Relaxed crystal structures

Sc4OsCl5 (C2/m), relaxed in r2SCAN:
{"group": "C2/m", "cell": {"a": 16.663, "b": 3.52, "c": 8.173, "beta": 103.78}, "sites": [["Os", "2a", 0, 0, 0], ["Sc", "4i", 0.0068, 0.5, 0.2441], ["Sc", "4i", 0.1491, 0, 0.0784], ["Cl", "4i", 0.1715, 0.5, 0.3188], ["Cl", "4i", 0.1755, 0.5, 0.8555], ["Cl", "2c", 0, 0, 0.5]]}

Sc5OsSn3 (P63/mcm), relaxed in r2SCAN:
{"group": "P6_3/mcm", "cell": {"a": 8.693, "c": 6.052}, "sites": [["Sc", "4d", "1/3", "2/3", 0], ["Sc", "6g", 0.244, 0, 0.25], ["Sn", "6g", 0.6, 0, 0.25], ["Os", "2b", 0, 0, 0]]}

Sc5OsSb3 (P63/mcm), relaxed in r2SCAN:
{"group": "P6_3/mcm", "cell": {"a": 8.665, "c": 6.033}, "sites": [["Sc", "4d", "1/3", "2/3", 0], ["Sc", "6g", 0.245, 0, 0.25], ["Sb", "6g", 0.6001, 0, 0.25], ["Os", "2b", 0, 0, 0]]}

Sc5OsPb3 (P63/mcm), relaxed in r2SCAN:
{"group": "P6_3/mcm", "cell": {"a": 8.815, "c": 6.118}, "sites": [["Sc", "4d", "1/3", "2/3", 0], ["Sc", "6g", 0.2391, 0, 0.25], ["Pb", "6g", 0.5992, 0, 0.25], ["Os", "2b", 0, 0, 0]]}

Sc5OsTl3 (P63/mcm), relaxed in r2SCAN:
{"group": "P6_3/mcm", "cell": {"a": 8.703, "c": 6.144}, "sites": [["Sc", "4d", "1/3", "2/3", 0], ["Sc", "6g", 0.2435, 0, 0.25], ["Tl", "6g", 0.601, 0, 0.25], ["Os", "2b", 0, 0, 0]]}

Sc2OsCl2 (P-3m1), relaxed in r2SCAN:
{"group": "P-3m1", "cell": {"a": 3.339, "c": 10.646}, "sites": [["Os", "1a", 0, 0, 0], ["Sc", "2d", "1/3", "2/3", 0.1813], ["Cl", "2d", "2/3", "1/3", 0.3409]]}

Sc3OsCl3 (P21/m), relaxed in r2SCAN:
{"group": "P2_1/m", "cell": {"a": 7.803, "b": 3.744, "c": 10.903, "beta": 91.34}, "sites": [["Os", "2e", 0.0434, 0.25, 0.0958], ["Sc", "2e", 0.8346, 0.75, 0.1549], ["Sc", "2e", 0.2694, 0.75, 0.1092], ["Sc", "2e", 0.0991, 0.25, 0.3296], ["Cl", "2e", 0.5629, 0.25, 0.1298], ["Cl", "2e", 0.8742, 0.75, 0.4004], ["Cl", "2e", 0.3264, 0.75, 0.3554]]}
